Relaxed structures from a DFT study of these cases:
- the reaction Ru(EtCp)2 → C14H17Ru* + H* (by C-H scission, on the surface's metal atoms; Ru(EtCp)2 = bis(ethylcyclopentadienyl)ruthenium) on bare TiN(100)
- the reaction Ru(EtCp)2 → Ru(EtCp)* + EtCp* (Ru(EtCp)2 = bis(ethylcyclopentadienyl)ruthenium) on bare TiN(100)
- bis(ethylcyclopentadienyl)ruthenium adsorbed on bare TiN(100)
- the reaction Ru(EtCp)2 → C14H17Ru* + H* (by C-H scission, with the H going to the surface's N; Ru(EtCp)2 = bis(ethylcyclopentadienyl)ruthenium) on bare TiN(100)

They can include metastable forms and reference structures, such as a clean host or a free molecule. Learned potentials proposed many of the starting structures, and made any amorphous part.

A slab (C14H18N52RuTi52), relaxed in r2SCAN+rVV10 with the first 52 atoms held:
137
Lattice="10.77 0 0 0 10.77 0 0 0 27.5" pbc="T T F"
N 0 0 6
Ti 2.071 0.414 6
N 4.142 0.828 6
Ti 6.214 1.243 6
N 8.285 1.657 6
Ti 10.356 2.071 6
N 1.657 2.485 6
Ti 3.728 2.9 6
N 5.799 3.314 6
Ti 7.87 3.728 6
N 9.942 4.142 6
Ti 1.243 4.557 6
N 3.314 4.971 6
Ti 5.385 5.385 6
N 7.456 5.799 6
Ti 9.527 6.214 6
N 0.828 6.628 6
Ti 2.9 7.042 6
N 4.971 7.456 6
Ti 7.042 7.87 6
N 9.113 8.285 6
Ti 0.414 8.699 6
N 2.485 9.113 6
Ti 4.557 9.527 6
N 6.628 9.942 6
Ti 8.699 10.356 6
Ti 0 0 8.112
N 2.071 0.414 8.112
Ti 4.142 0.828 8.112
N 6.214 1.243 8.112
Ti 8.285 1.657 8.112
N 10.356 2.071 8.112
Ti 1.657 2.485 8.112
N 3.728 2.9 8.112
Ti 5.799 3.314 8.112
N 7.87 3.728 8.112
Ti 9.942 4.142 8.112
N 1.243 4.557 8.112
Ti 3.314 4.971 8.112
N 5.385 5.385 8.112
Ti 7.456 5.799 8.112
N 9.527 6.214 8.112
Ti 0.828 6.628 8.112
N 2.9 7.042 8.112
Ti 4.971 7.456 8.112
N 7.042 7.87 8.112
Ti 9.113 8.285 8.112
N 0.414 8.699 8.112
Ti 2.485 9.113 8.112
N 4.557 9.527 8.112
Ti 6.628 9.942 8.112
N 8.699 10.356 8.112
N 0.002 0.009 10.249
Ti 2.072 0.444 10.24
N 4.139 0.829 10.238
Ti 6.2 1.242 10.233
N 8.291 1.661 10.247
Ti 10.385 2.104 10.237
Ti 3.689 2.889 10.231
N 5.798 3.312 10.241
Ti 7.905 3.731 10.221
N 9.944 4.143 10.241
Ti 1.225 4.525 10.244
Ti 5.382 5.379 10.229
N 7.458 5.798 10.241
Ti 9.54 6.187 10.225
N 0.831 6.62 10.245
Ti 2.896 7.028 10.23
N 4.97 7.454 10.237
Ti 7.044 7.871 10.226
N 9.117 8.284 10.241
Ti 0.419 8.7 10.232
N 2.483 9.116 10.243
Ti 4.549 9.531 10.234
N 6.628 9.943 10.24
Ti 8.702 10.368 10.224
N 1.655 2.485 10.261
N 3.307 4.963 10.25
Ti 0.003 0.004 12.245
Ti 8.281 1.659 12.24
Ti 5.805 3.321 12.222
Ti 7.459 5.802 12.237
Ti 0.827 6.631 12.246
Ti 4.975 7.453 12.229
Ti 9.115 8.291 12.23
Ti 2.481 9.096 12.241
Ti 6.634 9.941 12.234
Ti 4.145 0.825 12.268
N 3.739 2.903 12.336
N 7.85 3.725 12.339
Ti 3.31 4.956 12.268
N 9.522 6.239 12.337
N 2.07 0.397 12.355
N 6.224 1.245 12.379
N 10.351 2.068 12.378
Ti 9.927 4.155 12.443
N 1.239 4.561 12.376
N 5.393 5.382 12.376
N 2.903 7.039 12.367
N 7.045 7.872 12.387
N 0.413 8.698 12.386
N 4.562 9.516 12.38
N 8.7 10.359 12.389
Ti 1.668 2.486 12.533
H 9.669 4.349 14.163
H 4.52 1.63 14.305
H 4.046 5.811 14.406
H 3.728 0.034 14.54
C 1.817 2.341 14.692
H 1.217 6.495 14.682
H 2.936 8.361 14.857
C 4.031 0.97 15.039
H 1.279 8.968 15.123
H 10.712 3.379 15.326
C 3.791 5.511 15.413
C 2.806 1.679 15.523
C 2.062 8.316 15.52
H 5.962 0.198 15.636
C 0.817 2.813 15.614
C 1.576 6.871 15.652
H 5.599 4.33 16.018
C 5.07 0.628 16.097
Ru 2.705 3.754 16.184
C 2.645 5.953 16.154
C 4.645 4.765 16.282
H 0.708 6.823 16.316
H 2.376 8.715 16.487
H 5.366 1.526 16.644
H 4.683 10.673 16.814
C 2.393 1.732 16.895
C 1.16 2.443 16.95
C 2.815 5.488 17.496
C 4.04 4.756 17.576
H 2.927 1.322 17.74
H 0.594 2.665 17.843
H 2.125 5.661 18.309
H 4.44 4.283 18.46

A slab (C14H18N52RuTi52), relaxed in r2SCAN+rVV10 with the first 52 atoms held:
137
Lattice="10.77 0 0 0 10.77 0 0 0 27.5" pbc="T T F"
N 0 0 6
Ti 2.071 0.414 6
N 4.142 0.828 6
Ti 6.214 1.243 6
N 8.285 1.657 6
Ti 10.356 2.071 6
N 1.657 2.485 6
Ti 3.728 2.9 6
N 5.799 3.314 6
Ti 7.87 3.728 6
N 9.942 4.142 6
Ti 1.243 4.557 6
N 3.314 4.971 6
Ti 5.385 5.385 6
N 7.456 5.799 6
Ti 9.527 6.214 6
N 0.828 6.628 6
Ti 2.9 7.042 6
N 4.971 7.456 6
Ti 7.042 7.87 6
N 9.113 8.285 6
Ti 0.414 8.699 6
N 2.485 9.113 6
Ti 4.557 9.527 6
N 6.628 9.942 6
Ti 8.699 10.356 6
Ti 0 0 8.112
N 2.071 0.414 8.112
Ti 4.142 0.828 8.112
N 6.214 1.243 8.112
Ti 8.285 1.657 8.112
N 10.356 2.071 8.112
Ti 1.657 2.485 8.112
N 3.728 2.9 8.112
Ti 5.799 3.314 8.112
N 7.87 3.728 8.112
Ti 9.942 4.142 8.112
N 1.243 4.557 8.112
Ti 3.314 4.971 8.112
N 5.385 5.385 8.112
Ti 7.456 5.799 8.112
N 9.527 6.214 8.112
Ti 0.828 6.628 8.112
N 2.9 7.042 8.112
Ti 4.971 7.456 8.112
N 7.042 7.87 8.112
Ti 9.113 8.285 8.112
N 0.414 8.699 8.112
Ti 2.485 9.113 8.112
N 4.557 9.527 8.112
Ti 6.628 9.942 8.112
N 8.699 10.356 8.112
N 0 0 10.236
Ti 2.072 0.427 10.234
N 4.138 0.833 10.24
Ti 6.201 1.251 10.232
N 8.284 1.656 10.236
Ti 10.364 2.077 10.234
N 1.657 2.489 10.242
Ti 3.721 2.921 10.244
N 5.794 3.312 10.235
Ti 7.857 3.726 10.234
N 9.943 4.144 10.239
Ti 1.273 4.556 10.238
Ti 5.359 5.369 10.232
N 7.453 5.798 10.235
Ti 9.534 6.211 10.219
N 0.831 6.626 10.239
Ti 2.905 7.018 10.224
N 4.973 7.455 10.242
Ti 7.045 7.868 10.216
N 9.115 8.282 10.235
Ti 0.414 8.698 10.217
N 2.486 9.109 10.238
Ti 4.556 9.53 10.228
N 6.628 9.942 10.237
Ti 8.698 10.352 10.216
N 3.316 4.971 10.258
Ti 4.155 0.732 12.229
Ti 8.303 1.642 12.228
Ti 1.553 2.479 12.246
Ti 5.893 3.325 12.248
Ti 9.912 4.157 12.243
Ti 7.464 5.82 12.223
Ti 0.811 6.627 12.233
Ti 4.986 7.48 12.239
Ti 9.113 8.283 12.231
Ti 2.475 9.093 12.23
Ti 6.644 9.937 12.232
Ti 0 10.744 12.23
N 5.405 5.394 12.348
N 2.067 0.41 12.386
N 6.218 1.232 12.387
N 10.342 2.063 12.391
N 7.878 3.733 12.39
N 1.231 4.559 12.362
Ti 3.318 5.084 12.425
N 9.528 6.221 12.387
N 2.896 7.056 12.387
N 7.049 7.872 12.387
N 0.41 8.698 12.387
N 4.561 9.519 12.407
N 8.7 10.349 12.386
N 3.74 2.854 12.469
H 3.555 3.043 13.475
H 5.452 2.956 14.393
H 0.549 1.937 14.533
C 3.423 4.926 14.623
H 9.34 3.313 14.745
H 6.42 4.407 14.745
H 10.431 4.69 15.029
H 2.884 0.702 15.141
H 1.548 6.057 15.125
C 5.694 3.702 15.17
C 1.083 1.992 15.474
C 9.63 4.085 15.466
C 4.438 4.436 15.537
C 2.456 5.577 15.469
H 8.758 4.722 15.623
C 2.307 1.329 15.807
H 7.194 2.341 15.927
Ru 2.551 3.504 16.133
C 6.35 2.923 16.302
C 0.602 2.672 16.64
H 5.631 2.238 16.757
C 10.102 3.453 16.771
C 2.865 5.526 16.836
C 4.1 4.814 16.88
H 6.726 3.59 17.08
C 2.583 1.582 17.182
H 9.313 2.796 17.158
H 10.249 4.231 17.526
H 3.429 1.211 17.74
C 1.533 2.405 17.695
H 2.338 5.937 17.686
H 4.667 4.591 17.772
H 1.453 2.772 18.707

A slab (C14H18N52RuTi52), relaxed in r2SCAN+rVV10 with the first 52 atoms held:
137
Lattice="10.77 0 0 0 10.77 0 0 0 27.5" pbc="T T F"
N 0 0 6
Ti 2.071 0.414 6
N 4.142 0.828 6
Ti 6.213 1.243 6
N 8.285 1.657 6
Ti 10.356 2.071 6
N 1.657 2.485 6
Ti 3.728 2.9 6
N 5.799 3.314 6
Ti 7.87 3.728 6
N 9.941 4.142 6
Ti 1.243 4.557 6
N 3.314 4.971 6
Ti 5.385 5.385 6
N 7.456 5.799 6
Ti 9.527 6.213 6
N 0.828 6.628 6
Ti 2.9 7.042 6
N 4.971 7.456 6
Ti 7.042 7.87 6
N 9.113 8.285 6
Ti 0.414 8.699 6
N 2.485 9.113 6
Ti 4.557 9.527 6
N 6.628 9.941 6
Ti 8.699 10.356 6
Ti 0 0 8.112
N 2.071 0.414 8.112
Ti 4.142 0.828 8.112
N 6.213 1.243 8.112
Ti 8.285 1.657 8.112
N 10.356 2.071 8.112
Ti 1.657 2.485 8.112
N 3.728 2.9 8.112
Ti 5.799 3.314 8.112
N 7.87 3.728 8.112
Ti 9.941 4.142 8.112
N 1.243 4.557 8.112
Ti 3.314 4.971 8.112
N 5.385 5.385 8.112
Ti 7.456 5.799 8.112
N 9.527 6.213 8.112
Ti 0.828 6.628 8.112
N 2.9 7.042 8.112
Ti 4.971 7.456 8.112
N 7.042 7.87 8.112
Ti 9.113 8.285 8.112
N 0.414 8.699 8.112
Ti 2.485 9.113 8.112
N 4.557 9.527 8.112
Ti 6.628 9.941 8.112
N 8.699 10.356 8.112
Ti 2.072 0.417 10.222
N 4.142 0.832 10.239
Ti 6.208 1.261 10.219
N 8.284 1.658 10.235
Ti 10.354 2.07 10.22
N 1.661 2.486 10.241
Ti 3.749 2.916 10.233
Ti 7.847 3.734 10.233
N 9.938 4.139 10.24
Ti 1.245 4.554 10.217
Ti 5.386 5.374 10.23
Ti 9.531 6.211 10.216
N 0.831 6.627 10.24
Ti 2.908 7.034 10.237
N 4.971 7.453 10.246
Ti 7.035 7.855 10.23
N 9.111 8.28 10.238
Ti 0.413 8.698 10.223
N 2.486 9.113 10.238
Ti 4.562 9.524 10.231
N 6.628 9.944 10.238
Ti 8.697 10.351 10.225
N 0 10.769 10.237
N 5.798 3.321 10.278
N 3.314 4.971 10.275
N 7.456 5.798 10.273
Ti 4.145 0.827 12.233
Ti 8.294 1.652 12.221
Ti 1.646 2.473 12.231
Ti 9.953 4.138 12.232
Ti 0.826 6.63 12.234
Ti 9.116 8.286 12.233
Ti 2.47 9.119 12.228
Ti 6.642 9.933 12.235
Ti 10.768 10.768 12.233
N 6.221 1.229 12.322
N 3.71 2.874 12.34
N 7.9 3.711 12.338
Ti 3.282 4.95 12.324
N 5.382 5.396 12.272
Ti 7.487 5.794 12.319
Ti 4.958 7.507 12.27
N 2.065 0.416 12.385
N 10.356 2.069 12.388
N 1.248 4.556 12.407
N 9.526 6.21 12.403
N 2.884 7.053 12.365
N 7.047 7.88 12.355
N 0.414 8.699 12.392
N 4.554 9.537 12.392
N 8.701 10.353 12.39
Ti 5.805 3.367 12.459
H 6.211 2.43 14.089
Ru 5.389 5.258 14.301
H 4.562 8.286 14.472
H 7.911 7.73 14.693
H 6.305 9.707 14.703
C 5.817 3.167 14.846
H 8.748 2.862 14.909
H 3.678 2.406 14.97
C 4.811 7.361 14.984
H 2.796 6.404 15.227
H 8.301 4.497 15.302
C 4.638 2.494 15.462
C 3.85 6.402 15.455
H 7.857 10.067 15.479
C 6.081 7.085 15.601
C 7.298 7.965 15.569
C 6.958 9.454 15.551
C 8.293 3.475 15.705
C 6.876 3.048 15.902
C 4.531 5.508 16.317
C 5.905 5.925 16.392
H 7.911 7.737 16.446
H 6.405 9.756 16.442
C 4.953 2.094 16.719
H 10.178 3.729 16.739
H 4.104 4.666 16.835
C 6.335 2.437 16.991
C 9.163 3.388 16.95
H 6.665 5.459 16.999
H 9.225 2.362 17.32
H 4.285 1.616 17.425
H 8.761 4.005 17.757
H 6.85 2.224 17.919
